Relaxed structures from a DFT study of Mo on Cu's site at the extrinsic stacking fault on (111) in Cu (Fm-3m)

They can include metastable forms and reference structures, such as a clean host or a free molecule. Learned potentials proposed many of the starting structures, and made any amorphous part.

A guest at one site (Cu155Mo), relaxed in r2SCAN:
156
Lattice="7.5852 -4.3793 0 0 8.7586 0 0 0 26.8477" pbc="T T T"
Cu 5.057 -2.92 2.055
Cu 1.264 -0.729 2.053
Cu 3.793 -0.729 2.053
Cu 6.321 -0.73 2.054
Cu 0.001 1.46 2.053
Cu 2.528 1.46 2.059
Cu 5.056 1.46 2.053
Cu 1.265 3.649 2.053
Cu 3.792 3.649 2.053
Cu 6.321 3.65 2.054
Cu 0 5.839 2.055
Cu 2.528 5.839 2.054
Cu 6.322 -3.647 4.114
Cu 2.528 -1.459 4.116
Cu 5.054 -1.46 4.114
Cu 1.263 0.729 4.115
Cu 3.793 0.729 4.115
Cu 6.32 0.732 4.114
Cu 0.001 2.919 4.116
Cu 2.528 2.921 4.115
Cu 5.056 2.919 4.116
Cu 1.263 5.107 4.114
Cu 3.794 5.107 4.114
Cu 0.003 7.299 4.114
Cu 6.316 -2.187 6.177
Cu 0.001 0.001 6.174
Cu 2.528 -0.001 6.176
Cu 5.055 0.001 6.174
Cu 7.58 0.003 6.177
Cu 1.263 2.19 6.176
Cu 3.793 2.19 6.176
Cu 6.326 2.193 6.177
Cu 2.528 4.378 6.174
Cu 5.062 4.382 6.177
Cu 1.264 6.563 6.177
Cu 3.792 6.563 6.177
Cu 5.057 -2.92 8.246
Cu 7.577 -2.917 8.228
Cu 3.795 -0.738 8.228
Cu 6.318 -0.728 8.247
Cu 2.528 1.46 8.233
Cu 5.065 1.462 8.228
Cu 1.258 3.655 8.228
Cu 3.798 3.655 8.228
Cu 6.324 3.651 8.247
Cu 0 5.839 8.246
Cu 2.528 5.836 8.247
Cu 1.262 8.021 8.228
Cu 2.528 -1.453 10.312
Cu 5.065 -1.465 10.312
Cu 1.244 0.718 10.278
Cu 3.813 0.718 10.278
Cu 6.329 0.725 10.312
Cu 0.006 2.916 10.312
Cu 2.528 2.943 10.278
Cu 5.051 2.916 10.312
Cu 7.577 2.915 10.312
Cu 1.264 5.119 10.312
Cu 3.793 5.119 10.312
Cu 6.313 5.104 10.312
Cu 5.057 -2.92 12.387
Cu 7.548 -2.92 12.387
Cu 3.811 -0.762 12.387
Cu 6.321 -0.73 12.387
Mo 2.528 1.46 12.387
Cu 5.094 1.46 12.387
Cu 6.321 3.649 12.387
Cu 1.246 3.682 12.387
Cu 3.811 3.682 12.387
Cu 0 5.839 12.387
Cu 2.528 5.839 12.387
Cu 1.246 7.996 12.387
Cu 6.313 -2.185 14.461
Cu 0.006 0.003 14.461
Cu 2.528 -0.024 14.495
Cu 5.051 0.003 14.461
Cu 7.577 0.005 14.461
Cu 1.244 2.202 14.495
Cu 3.813 2.202 14.495
Cu 6.329 2.194 14.461
Cu 2.528 4.373 14.461
Cu 5.065 4.384 14.461
Cu 1.264 6.559 14.461
Cu 3.793 6.559 14.461
Cu 5.057 -2.92 16.527
Cu 7.577 -2.922 16.545
Cu 3.798 -0.736 16.545
Cu 6.324 -0.731 16.526
Cu 2.528 1.46 16.54
Cu 5.065 1.458 16.545
Cu 6.318 3.648 16.526
Cu 1.262 3.657 16.545
Cu 3.795 3.657 16.545
Cu 0 5.839 16.527
Cu 2.528 5.842 16.526
Cu 1.258 8.023 16.545
Cu 2.528 -1.458 18.599
Cu 5.062 -1.462 18.596
Cu 1.263 0.729 18.597
Cu 3.793 0.729 18.597
Cu 6.326 0.727 18.596
Cu 0.001 2.919 18.599
Cu 2.528 2.921 18.597
Cu 5.055 2.919 18.599
Cu 7.58 2.917 18.596
Cu 1.264 5.115 18.596
Cu 3.792 5.115 18.596
Cu 6.316 5.106 18.596
Cu 3.794 -2.187 20.659
Cu 6.322 -2.192 20.659
Cu 0.001 0 20.657
Cu 2.528 -0.001 20.658
Cu 5.056 0 20.657
Cu 1.263 2.19 20.658
Cu 3.793 2.19 20.658
Cu 6.32 2.187 20.659
Cu 0.003 4.379 20.659
Cu 2.528 4.379 20.657
Cu 5.054 4.379 20.659
Cu 1.263 6.571 20.659
Cu 5.057 -2.92 22.718
Cu 1.265 -0.73 22.72
Cu 3.792 -0.73 22.72
Cu 6.321 -0.73 22.719
Cu 0.001 1.46 22.72
Cu 2.528 1.46 22.714
Cu 5.056 1.46 22.72
Cu 1.264 3.649 22.72
Cu 3.793 3.649 22.72
Cu 6.321 3.649 22.719
Cu 0 5.839 22.718
Cu 2.528 5.839 22.719
Cu 6.32 -3.649 24.779
Cu 2.528 -1.459 24.782
Cu 5.056 -1.461 24.779
Cu 1.265 0.73 24.778
Cu 3.792 0.73 24.778
Cu 6.322 0.731 24.779
Cu 0.001 2.919 24.782
Cu 2.528 2.918 24.778
Cu 5.056 2.919 24.782
Cu 1.263 5.109 24.779
Cu 3.794 5.109 24.779
Cu 0 7.298 24.779
Cu 3.794 -2.19 26.841
Cu 6.32 -2.19 26.841
Cu 0.001 0.001 26.838
Cu 2.528 0.001 26.842
Cu 5.056 0.001 26.838
Cu 1.265 2.189 26.842
Cu 3.792 2.189 26.842
Cu 6.322 2.189 26.841
Cu 0 4.38 26.841
Cu 2.528 4.378 26.838
Cu 5.056 4.38 26.841
Cu 1.263 6.569 26.841

A guest at one site (Cu155Mo), relaxed in r2SCAN:
156
Lattice="7.5852 -4.3793 0 0 8.7586 0 0 0 26.8477" pbc="T T T"
Cu 7.583 -2.918 2.049
Cu 3.79 -0.728 2.049
Cu 2.531 1.461 2.049
Cu 1.264 3.646 2.049
Cu 6.324 3.651 2.049
Cu 1.264 8.026 2.049
Cu 6.322 -0.729 2.051
Cu 5.057 1.458 2.051
Cu 7.584 1.46 2.051
Cu 3.791 3.65 2.051
Cu 2.529 5.84 2.051
Cu 5.057 5.838 2.051
Cu 6.319 -3.648 4.112
Cu 5.05 -1.456 4.105
Cu 7.583 -1.459 4.112
Cu 1.264 0.73 4.101
Cu 3.795 0.731 4.112
Cu 6.321 0.73 4.117
Cu 2.53 2.921 4.112
Cu 5.063 2.923 4.105
Cu 1.264 5.102 4.105
Cu 3.793 5.109 4.117
Cu 0 7.297 4.112
Cu 2.528 7.297 4.112
Cu 3.787 -2.186 6.181
Cu 6.307 -2.182 6.161
Cu 2.529 0 6.16
Cu 5.051 0.003 6.181
Cu 1.264 2.191 6.16
Cu 3.806 2.197 6.161
Cu 6.326 2.194 6.181
Cu 0.001 4.373 6.181
Cu 2.528 4.373 6.181
Cu 5.063 4.382 6.181
Cu 7.584 4.379 6.16
Cu 1.264 6.553 6.161
Cu 5.045 -2.909 8.24
Cu 7.566 -2.908 8.201
Cu 6.306 -0.725 8.24
Cu 2.548 1.471 8.201
Cu 5.068 1.47 8.24
Cu 3.807 3.654 8.24
Cu 0.003 5.824 8.24
Cu 2.525 5.824 8.24
Cu 1.264 8.006 8.201
Cu 3.779 -0.722 8.253
Cu 1.264 3.633 8.253
Cu 6.335 3.657 8.253
Cu 5.041 -1.451 10.319
Cu 7.55 -1.436 10.319
Mo 1.264 0.73 10.321
Cu 3.83 0.748 10.319
Cu 6.321 0.73 10.318
Cu 2.563 2.943 10.319
Cu 5.073 2.929 10.319
Cu 7.582 2.877 10.319
Cu 1.264 5.091 10.319
Cu 3.793 5.109 10.318
Cu 6.283 5.128 10.319
Cu 2.531 7.257 10.319
Cu 5.045 -2.908 12.397
Cu 7.566 -2.908 12.437
Cu 3.778 -0.721 12.385
Cu 6.306 -0.725 12.397
Cu 2.548 1.471 12.437
Cu 5.068 1.471 12.397
Cu 1.264 3.633 12.385
Cu 3.808 3.654 12.397
Cu 6.336 3.658 12.385
Cu 0.004 5.823 12.397
Cu 2.525 5.823 12.397
Cu 1.264 8.006 12.437
Cu 3.788 -2.187 14.46
Cu 6.308 -2.182 14.481
Cu 0 0 14.48
Cu 2.529 0 14.48
Cu 5.052 0.002 14.46
Cu 1.264 2.19 14.48
Cu 3.806 2.197 14.481
Cu 6.325 2.193 14.46
Cu 0.001 4.374 14.46
Cu 2.528 4.374 14.46
Cu 5.062 4.381 14.46
Cu 1.264 6.554 14.481
Cu 7.584 -2.919 16.537
Cu 3.796 -0.732 16.535
Cu 6.32 -0.725 16.535
Cu 2.529 1.46 16.537
Cu 5.062 1.458 16.535
Cu 7.581 1.456 16.535
Cu 6.318 3.648 16.535
Cu 1.264 3.653 16.535
Cu 3.794 3.655 16.535
Cu 2.532 5.836 16.535
Cu 5.052 5.837 16.535
Cu 1.264 8.027 16.537
Cu 6.32 -3.65 18.594
Cu 2.529 -1.46 18.594
Cu 5.058 -1.461 18.591
Cu 1.264 0.73 18.594
Cu 3.793 0.73 18.594
Cu 6.321 0.73 18.602
Cu 0 2.92 18.594
Cu 2.528 2.92 18.594
Cu 5.055 2.919 18.591
Cu 1.264 5.111 18.591
Cu 3.793 5.109 18.602
Cu -0.001 7.298 18.594
Cu 3.794 -2.188 20.655
Cu 6.321 -2.189 20.657
Cu 0.001 0 20.655
Cu 2.528 0 20.655
Cu 5.056 -0.001 20.655
Cu 1.264 2.189 20.655
Cu 3.793 2.19 20.657
Cu 6.32 2.191 20.655
Cu 0.002 4.38 20.655
Cu 2.527 4.38 20.655
Cu 5.057 4.378 20.655
Cu 1.264 6.568 20.657
Cu 1.264 -0.729 22.715
Cu 3.791 -0.729 22.715
Cu 6.322 -0.729 22.716
Cu 0 1.46 22.715
Cu 2.528 1.46 22.715
Cu 5.057 1.458 22.716
Cu 7.583 1.46 22.716
Cu 1.264 3.648 22.715
Cu 3.791 3.651 22.716
Cu 6.322 3.65 22.715
Cu 2.53 5.839 22.716
Cu 5.056 5.837 22.716
Cu 6.321 -3.65 24.777
Cu 2.529 -1.459 24.777
Cu 5.056 -1.459 24.772
Cu 1.264 0.73 24.777
Cu 3.792 0.729 24.777
Cu 6.321 0.73 24.78
Cu 0.001 2.92 24.777
Cu 2.528 2.92 24.777
Cu 5.057 2.92 24.772
Cu 1.264 5.109 24.772
Cu 3.793 5.109 24.78
Cu 0 7.299 24.777
Cu 3.794 -2.189 26.837
Cu 6.32 -2.189 26.835
Cu 0.001 0 26.837
Cu 2.528 0 26.837
Cu 5.057 -0.002 26.837
Cu 1.264 2.189 26.837
Cu 3.793 2.19 26.835
Cu 6.319 2.191 26.837
Cu 0.002 4.38 26.837
Cu 2.527 4.38 26.837
Cu 5.057 4.377 26.837
Cu 1.264 6.568 26.835

A guest at one site (Cu155Mo), relaxed in r2SCAN:
156
Lattice="7.5852 -4.3793 0 0 8.7586 0 0 0 26.8477" pbc="T T T"
Cu 7.584 -2.918 2.05
Cu 3.792 -0.732 2.05
Cu 6.315 -0.726 2.041
Cu 2.528 1.46 2.04
Cu 5.058 1.461 2.05
Cu 1.262 3.65 2.05
Cu 3.794 3.65 2.05
Cu 6.327 3.653 2.041
Cu 2.528 5.832 2.041
Cu 1.265 8.027 2.05
Cu 5.057 -2.92 2.051
Cu 0 5.839 2.051
Cu 6.325 -3.647 4.115
Cu 5.053 -1.457 4.115
Cu 7.572 -1.452 4.1
Cu 1.264 0.73 4.101
Cu 3.793 0.73 4.101
Cu 6.317 0.732 4.115
Cu 2.528 2.92 4.101
Cu 5.07 2.927 4.1
Cu 1.264 5.105 4.115
Cu 3.792 5.105 4.115
Cu 0.004 7.301 4.115
Cu 2.528 7.283 4.1
Cu 2.528 -0.024 6.145
Cu 1.244 2.201 6.145
Cu 3.813 2.201 6.145
Cu 6.311 -2.183 6.177
Cu 0.007 0.004 6.184
Cu 5.05 0.004 6.184
Cu 7.575 0.005 6.177
Cu 6.331 2.196 6.177
Cu 2.528 4.371 6.184
Cu 5.067 4.385 6.177
Cu 1.265 6.557 6.177
Cu 3.792 6.557 6.177
Cu 5.057 -2.92 8.249
Cu 0 5.839 8.249
Cu 7.547 -2.919 8.25
Cu 3.811 -0.764 8.25
Cu 6.32 -0.729 8.25
Mo 2.528 1.46 8.252
Cu 5.095 1.461 8.25
Cu 6.322 3.65 8.25
Cu 1.244 3.682 8.25
Cu 3.813 3.682 8.25
Cu 2.528 5.838 8.25
Cu 1.246 7.995 8.25
Cu 2.528 -1.453 10.326
Cu 5.065 -1.465 10.328
Cu 6.329 0.725 10.328
Cu 0.006 2.916 10.326
Cu 5.051 2.916 10.326
Cu 7.577 2.915 10.328
Cu 1.264 5.119 10.328
Cu 3.793 5.119 10.328
Cu 6.312 5.104 10.328
Cu 1.244 0.718 10.359
Cu 3.813 0.718 10.359
Cu 2.528 2.943 10.359
Cu 5.057 -2.92 12.392
Cu 7.577 -2.918 12.409
Cu 3.795 -0.737 12.409
Cu 6.319 -0.729 12.391
Cu 2.528 1.46 12.403
Cu 5.065 1.461 12.409
Cu 1.259 3.655 12.409
Cu 3.798 3.655 12.409
Cu 6.323 3.651 12.391
Cu 0 5.839 12.392
Cu 2.528 5.837 12.391
Cu 1.262 8.021 12.409
Cu 6.316 -2.186 14.466
Cu 0.001 0.001 14.468
Cu 2.528 0 14.465
Cu 5.055 0.001 14.468
Cu 7.58 0.003 14.466
Cu 1.264 2.19 14.465
Cu 3.793 2.19 14.465
Cu 6.326 2.193 14.466
Cu 2.528 4.378 14.468
Cu 5.062 4.382 14.466
Cu 1.265 6.563 14.466
Cu 3.792 6.563 14.466
Cu 5.057 -2.92 16.536
Cu 1.265 -0.731 16.531
Cu 3.792 -0.731 16.531
Cu 6.321 -0.73 16.53
Cu 0 1.461 16.531
Cu 2.528 1.46 16.532
Cu 5.057 1.461 16.531
Cu 1.263 3.649 16.531
Cu 3.793 3.649 16.531
Cu 6.321 3.649 16.53
Cu 0 5.839 16.536
Cu 2.528 5.839 16.53
Cu 6.321 -3.65 18.591
Cu 2.528 -1.46 18.593
Cu 5.057 -1.459 18.591
Cu 1.264 0.73 18.59
Cu 3.793 0.73 18.59
Cu 6.32 0.729 18.591
Cu -0.001 2.92 18.593
Cu 2.528 2.92 18.59
Cu 5.057 2.92 18.593
Cu 1.265 5.109 18.591
Cu 3.792 5.109 18.591
Cu -0.001 7.3 18.591
Cu 3.794 -2.189 20.652
Cu 6.32 -2.191 20.652
Cu 0.001 0.001 20.653
Cu 2.528 0 20.651
Cu 5.056 0.001 20.653
Cu 1.265 2.189 20.651
Cu 3.792 2.189 20.651
Cu 6.321 2.188 20.652
Cu 0.001 4.381 20.652
Cu 2.528 4.378 20.653
Cu 5.056 4.381 20.652
Cu 1.262 6.569 20.652
Cu 5.057 -2.92 22.716
Cu 1.264 -0.729 22.713
Cu 3.793 -0.729 22.713
Cu 6.321 -0.73 22.708
Cu 0 1.46 22.713
Cu 2.528 1.46 22.711
Cu 5.056 1.46 22.713
Cu 1.265 3.649 22.713
Cu 3.792 3.649 22.713
Cu 6.321 3.649 22.708
Cu 0 5.839 22.716
Cu 2.528 5.839 22.708
Cu 2.528 -1.461 24.772
Cu 5.058 -1.459 24.774
Cu 1.265 0.731 24.773
Cu 3.791 0.731 24.773
Cu 6.321 0.728 24.774
Cu -0.001 2.92 24.772
Cu 2.528 2.918 24.773
Cu 5.057 2.92 24.772
Cu 7.584 2.921 24.774
Cu 1.266 5.11 24.774
Cu 3.791 5.11 24.774
Cu 6.321 5.107 24.774
Cu 3.793 -2.189 26.834
Cu 6.321 -2.191 26.834
Cu 0.003 0.002 26.833
Cu 2.528 -0.002 26.834
Cu 5.054 0.002 26.833
Cu 1.263 2.191 26.834
Cu 3.794 2.191 26.834
Cu 6.321 2.189 26.834
Cu 0.001 4.38 26.834
Cu 2.528 4.376 26.833
Cu 5.056 4.38 26.834
Cu 1.263 6.57 26.834

A guest at one site (Cu155Mo), relaxed in r2SCAN:
156
Lattice="7.5852 -4.3793 0 0 8.7586 0 0 0 26.8477" pbc="T T T"
Cu 5.057 -2.92 2.059
Cu 7.546 -2.92 2.059
Cu 3.812 -0.764 2.059
Cu 6.321 -0.73 2.059
Mo 2.528 1.46 2.059
Cu 5.096 1.46 2.059
Cu 6.321 3.649 2.059
Cu 1.245 3.683 2.059
Cu 3.812 3.683 2.059
Cu 0 5.839 2.059
Cu 2.528 5.839 2.059
Cu 1.245 7.995 2.059
Cu 2.528 -1.452 4.126
Cu 5.067 -1.465 4.133
Cu 6.331 0.723 4.133
Cu 0.007 2.916 4.126
Cu 5.05 2.916 4.126
Cu 7.575 2.914 4.133
Cu 1.265 5.121 4.133
Cu 3.792 5.121 4.133
Cu 6.311 5.103 4.133
Cu 1.244 0.718 4.164
Cu 3.813 0.718 4.164
Cu 2.528 2.943 4.164
Cu 3.793 -2.185 6.195
Cu 6.325 -2.192 6.195
Cu 2.528 0 6.208
Cu 5.07 -0.008 6.21
Cu 1.264 2.19 6.208
Cu 3.793 2.19 6.208
Cu 6.317 2.187 6.195
Cu 0.004 4.377 6.195
Cu 2.528 4.395 6.21
Cu 5.053 4.377 6.195
Cu 7.572 4.372 6.21
Cu 1.264 6.574 6.195
Cu 5.057 -2.92 8.258
Cu 7.584 -2.921 8.259
Cu 3.794 -0.73 8.259
Cu 6.327 -0.733 8.268
Cu 2.528 1.46 8.268
Cu 5.058 1.458 8.259
Cu 6.315 3.646 8.268
Cu 1.265 3.651 8.259
Cu 3.792 3.651 8.259
Cu 0 5.839 8.258
Cu 2.528 5.846 8.268
Cu 1.262 8.028 8.259
Cu 6.322 -3.649 10.327
Cu 2.528 -1.456 10.329
Cu 5.056 -1.46 10.327
Cu 1.263 0.729 10.327
Cu 3.794 0.729 10.327
Cu 6.32 0.731 10.327
Cu 0.003 2.918 10.329
Cu 2.528 2.921 10.327
Cu 5.053 2.918 10.329
Cu 1.264 5.108 10.327
Cu 3.793 5.108 10.327
Cu 0.001 7.299 10.327
Cu 5.057 -2.92 12.39
Cu 1.263 -0.729 12.393
Cu 3.793 -0.729 12.393
Cu 6.322 -0.73 12.392
Cu 0 1.459 12.393
Cu 2.528 1.46 12.387
Cu 5.057 1.459 12.393
Cu 1.265 3.65 12.393
Cu 3.792 3.65 12.393
Cu 6.32 3.649 12.392
Cu 0 5.839 12.39
Cu 2.528 5.84 12.392
Cu 3.794 -2.189 14.456
Cu 6.32 -2.191 14.456
Cu 0 0 14.457
Cu 2.528 0.001 14.455
Cu 5.057 0 14.457
Cu 1.265 2.189 14.455
Cu 3.792 2.189 14.455
Cu 6.321 2.188 14.456
Cu 0.001 4.381 14.456
Cu 2.528 4.379 14.457
Cu 5.056 4.381 14.456
Cu 1.263 6.569 14.456
Cu 5.057 -2.92 16.525
Cu 1.264 -0.73 16.523
Cu 3.793 -0.73 16.523
Cu 6.321 -0.73 16.517
Cu 0 1.46 16.523
Cu 2.528 1.46 16.521
Cu 5.057 1.46 16.523
Cu 1.264 3.649 16.523
Cu 3.792 3.649 16.523
Cu 6.321 3.649 16.517
Cu 0 5.839 16.525
Cu 2.528 5.839 16.517
Cu 2.528 -1.461 18.58
Cu 5.058 -1.459 18.581
Cu 1.265 0.731 18.581
Cu 3.791 0.731 18.581
Cu 6.321 0.728 18.581
Cu -0.001 2.92 18.58
Cu 2.528 2.918 18.581
Cu 5.057 2.92 18.58
Cu 7.584 2.921 18.581
Cu 1.266 5.11 18.581
Cu 3.791 5.11 18.581
Cu 6.321 5.107 18.581
Cu 3.794 -2.189 20.642
Cu 6.321 -2.191 20.642
Cu 0.003 0.002 20.641
Cu 2.528 -0.002 20.642
Cu 5.054 0.002 20.641
Cu 1.263 2.191 20.642
Cu 3.794 2.191 20.642
Cu 6.321 2.188 20.642
Cu 0.001 4.38 20.642
Cu 2.528 4.376 20.641
Cu 5.055 4.38 20.642
Cu 1.263 6.57 20.642
Cu 5.057 -2.92 22.706
Cu 7.584 -2.918 22.705
Cu 3.792 -0.732 22.705
Cu 6.315 -0.726 22.696
Cu 2.528 1.46 22.695
Cu 5.058 1.461 22.705
Cu 1.262 3.65 22.705
Cu 3.794 3.65 22.705
Cu 6.327 3.653 22.696
Cu 0 5.839 22.706
Cu 2.528 5.832 22.696
Cu 1.265 8.027 22.705
Cu 6.325 -3.647 24.771
Cu 5.053 -1.457 24.771
Cu 7.572 -1.452 24.755
Cu 1.264 0.73 24.758
Cu 3.793 0.73 24.758
Cu 6.317 0.732 24.771
Cu 2.528 2.919 24.758
Cu 5.07 2.927 24.755
Cu 1.264 5.104 24.771
Cu 3.792 5.104 24.771
Cu 0.004 7.301 24.771
Cu 2.528 7.283 24.755
Cu 6.311 -2.183 26.833
Cu 0.007 0.004 26.839
Cu 2.528 -0.024 26.801
Cu 5.05 0.004 26.839
Cu 7.575 0.005 26.833
Cu 1.244 2.202 26.801
Cu 3.813 2.202 26.801
Cu 6.331 2.196 26.833
Cu 2.528 4.371 26.839
Cu 5.067 4.385 26.833
Cu 1.265 6.557 26.833
Cu 3.792 6.557 26.833

A guest at one site (Cu155Mo), relaxed in r2SCAN:
156
Lattice="7.5852 -4.3793 0 0 8.7586 0 0 0 26.8477" pbc="T T T"
Cu 5.064 -2.924 2.062
Cu 1.285 -0.742 2.101
Cu 3.803 -0.736 2.069
Cu 6.322 -0.718 2.069
Cu 0 1.484 2.101
Cu 2.521 1.456 2.062
Cu 5.046 1.454 2.069
Cu 3.783 3.643 2.069
Cu 6.3 3.638 2.101
Cu 1.263 3.661 2.069
Cu 0 5.847 2.062
Cu 2.539 5.834 2.069
Cu 6.321 -3.649 4.144
Cu 2.542 -1.468 4.146
Cu 5.061 -1.462 4.13
Cu 1.264 0.73 4.144
Cu 3.788 0.728 4.13
Cu 6.321 0.735 4.13
Cu 0 2.935 4.146
Cu 2.524 2.917 4.13
Cu 5.043 2.912 4.146
Cu 1.264 5.114 4.13
Cu 3.797 5.107 4.13
Cu 0 7.299 4.144
Cu 3.799 -2.193 6.205
Cu 6.322 -2.188 6.196
Cu 0 0 6.206
Cu 2.529 -0.001 6.196
Cu 5.057 0 6.194
Cu 1.263 2.191 6.196
Cu 3.786 2.186 6.205
Cu 6.319 2.189 6.196
Cu 0 4.386 6.205
Cu 2.528 4.379 6.194
Cu 5.056 4.378 6.196
Cu 1.266 6.569 6.196
Cu 5.06 -2.921 8.259
Cu 1.266 -0.731 8.259
Cu 3.792 -0.729 8.258
Cu 6.32 -0.731 8.258
Cu 0 1.462 8.259
Cu 2.525 1.458 8.259
Cu 5.058 1.459 8.258
Cu 1.265 3.648 8.258
Cu 6.319 3.648 8.259
Cu 3.793 3.651 8.258
Cu 0 5.843 8.259
Cu 2.527 5.839 8.258
Cu 6.322 -3.65 10.324
Cu 2.53 -1.46 10.325
Cu 5.055 -1.461 10.324
Cu 1.263 0.729 10.324
Cu 3.792 0.732 10.324
Cu 6.323 0.729 10.324
Cu 0 2.921 10.325
Cu 2.53 2.918 10.324
Cu 5.056 2.919 10.325
Cu 1.262 5.109 10.324
Cu 3.793 5.111 10.324
Cu 0 7.301 10.324
Cu 5.058 -2.92 12.389
Cu 1.264 -0.73 12.388
Cu 3.793 -0.728 12.388
Cu 6.319 -0.73 12.388
Cu 0 1.46 12.388
Cu 2.527 1.459 12.389
Cu 5.058 1.458 12.388
Cu 1.266 3.649 12.388
Cu 6.321 3.649 12.388
Cu 3.792 3.651 12.388
Cu 0 5.84 12.389
Cu 2.527 5.838 12.388
Cu 3.793 -2.19 14.448
Cu 3.793 2.19 14.448
Cu 0 4.379 14.448
Cu 6.321 -2.19 14.454
Cu 0 0 14.452
Cu 2.528 0 14.454
Cu 5.057 0 14.456
Cu 1.264 2.19 14.454
Cu 6.321 2.19 14.454
Cu 2.528 4.379 14.456
Cu 5.057 4.379 14.454
Cu 1.264 6.569 14.454
Cu 5.056 -2.919 16.517
Cu 1.263 -0.729 16.518
Cu 3.792 -0.732 16.519
Cu 6.323 -0.729 16.519
Cu 0 1.458 16.518
Cu 2.529 1.46 16.517
Cu 5.055 1.461 16.519
Cu 3.793 3.647 16.519
Cu 1.262 3.65 16.519
Cu 6.322 3.65 16.518
Cu 0 5.838 16.517
Cu 2.53 5.84 16.519
Cu 6.319 -3.648 18.578
Cu 2.525 -1.458 18.577
Cu 5.058 -1.459 18.578
Cu 1.266 0.731 18.578
Cu 3.792 0.728 18.578
Cu 6.32 0.731 18.578
Cu 0 2.916 18.577
Cu 2.527 2.92 18.578
Cu 5.06 2.921 18.577
Cu 1.265 5.11 18.578
Cu 3.793 5.108 18.578
Cu 0 7.297 18.578
Cu 3.787 -2.186 20.632
Cu 6.319 -2.189 20.641
Cu 0 0 20.632
Cu 2.53 0.001 20.641
Cu 5.057 0 20.643
Cu 1.266 2.19 20.641
Cu 3.799 2.193 20.632
Cu 6.322 2.188 20.641
Cu 0 4.372 20.632
Cu 2.528 4.379 20.643
Cu 5.056 4.381 20.641
Cu 1.264 6.567 20.641
Cu 5.043 -2.912 22.691
Cu 1.264 -0.73 22.693
Cu 3.788 -0.728 22.706
Cu 6.321 -0.735 22.706
Cu 0 1.46 22.693
Cu 2.542 1.467 22.691
Cu 5.061 1.462 22.706
Cu 1.264 3.645 22.706
Cu 6.321 3.649 22.693
Cu 3.797 3.652 22.706
Cu 0 5.824 22.691
Cu 2.524 5.842 22.706
Cu 6.3 -3.638 24.737
Cu 1.285 0.742 24.737
Cu 0 7.275 24.737
Cu 2.522 -1.456 24.775
Cu 5.046 -1.454 24.768
Cu 3.803 0.736 24.768
Cu 6.322 0.718 24.768
Cu 0 2.912 24.775
Cu 2.539 2.925 24.768
Cu 5.064 2.923 24.775
Cu 1.263 5.097 24.768
Cu 3.783 5.116 24.768
Cu 3.793 -2.19 26.842
Cu 6.302 -2.156 26.842
Mo 0 0 26.843
Cu 2.567 0 26.842
Cu 5.057 0 26.842
Cu 1.284 2.223 26.842
Cu 3.792 2.19 26.842
Cu 6.301 2.156 26.842
Cu 0 4.38 26.842
Cu 2.528 4.379 26.842
Cu 5.018 4.379 26.842
Cu 1.284 6.535 26.842
